Relaxed crystal structures

Gd3CoNi (C2/m), relaxed in r2SCAN:
{"group": "C2/m", "cell": {"a": 13.338, "b": 3.766, "c": 9.739, "beta": 107.8}, "sites": [["Gd", "4i", 0.1017, 0, 0.1768], ["Gd", "4i", 0.3588, 0, 0.1319], ["Gd", "4i", 0.3683, 0, 0.5059], ["Co", "4i", 0.2365, 0, 0.7254], ["Ni", "4i", 0.0396, 0, 0.6353]]}

Fe2CoNi (P4/mmm), relaxed in PBE:
{"group": "P4/mmm", "cell": {"a": 2.907, "c": 5.465}, "sites": [["Co", "1a", 0, 0, 0], ["Ni", "1b", 0, 0, 0.5], ["Fe", "2h", 0.5, 0.5, 0.2489]]}

Zr2CoNi5 (Amm2), relaxed in r2SCAN:
{"group": "Amm2", "cell": {"a": 4.255, "b": 5.278, "c": 9.194}, "sites": [["Zr", "2a", 0, 0, 0.3333], ["Co", "2a", 0, 0, 0.846], ["Ni", "4d", 0, 0.2323, 0.0778], ["Zr", "2b", 0.5, 0, 0.6668], ["Ni", "2b", 0.5, 0, 0.1552], ["Ni", "4e", 0.5, 0.2309, 0.923]]}

TiCoNi2 (Ama2), relaxed in r2SCAN:
{"group": "Ama2", "cell": {"a": 4.125, "b": 8.724, "c": 5.094}, "sites": [["Ti", "4b", 0.25, 0.3363, 0], ["Ni", "4b", 0.25, 0.8374, -0.0011], ["Co", "4b", 0.25, 0.08, 0.2433], ["Ni", "4b", 0.25, 0.0814, 0.762]]}

VCoNi2 (Ama2), relaxed in r2SCAN:
{"group": "Ama2", "cell": {"a": 4.055, "b": 8.588, "c": 4.998}, "sites": [["V", "4b", 0.25, 0.3382, 0], ["Ni", "4b", 0.25, 0.8342, -0.0004], ["Co", "4b", 0.25, 0.0812, 0.2496], ["Ni", "4b", 0.25, 0.0838, 0.7562]]}

TaCoNi2 (Ama2), relaxed in r2SCAN:
{"group": "Ama2", "cell": {"a": 4.188, "b": 8.823, "c": 5.165}, "sites": [["Ta", "4b", 0.25, 0.3369, 0], ["Ni", "4b", 0.25, 0.8383, 0], ["Co", "4b", 0.25, 0.0798, 0.241], ["Ni", "4b", 0.25, 0.082, 0.7613]]}

NbCo2Ni (Ama2), relaxed in r2SCAN:
{"group": "Ama2", "cell": {"a": 4.197, "b": 8.93, "c": 5.148}, "sites": [["Nb", "4b", 0.25, 0.3333, 0], ["Co", "4b", 0.25, 0.8414, -0.0041], ["Ni", "4b", 0.25, 0.0789, 0.2377], ["Co", "4b", 0.25, 0.0823, 0.7575]]}

NbCo2Ni (P4/mmm), relaxed in r2SCAN:
{"group": "P4/mmm", "cell": {"a": 3.663, "c": 3.542}, "sites": [["Nb", "1a", 0, 0, 0], ["Ni", "1c", 0.5, 0.5, 0], ["Co", "2e", 0, 0.5, 0.5]]}

TaCo2Ni (P4/mmm), relaxed in r2SCAN:
{"group": "P4/mmm", "cell": {"a": 3.659, "c": 3.537}, "sites": [["Ta", "1a", 0, 0, 0], ["Ni", "1c", 0.5, 0.5, 0], ["Co", "2e", 0, 0.5, 0.5]]}

TaCo2Ni (C2/m), relaxed in r2SCAN:
{"group": "C2/m", "cell": {"a": 8.833, "b": 5.155, "c": 6.931, "beta": 115.16}, "sites": [["Ta", "2a", 0, 0, 0], ["Ta", "4i", 0.2147, 0, 0.6549], ["Ni", "2b", 0, 0.5, 0], ["Ni", "4i", 0.7162, 0, 0.6694], ["Co", "4e", 0.25, 0.25, 0], ["Co", "8j", 0.4768, 0.2376, 0.67]]}
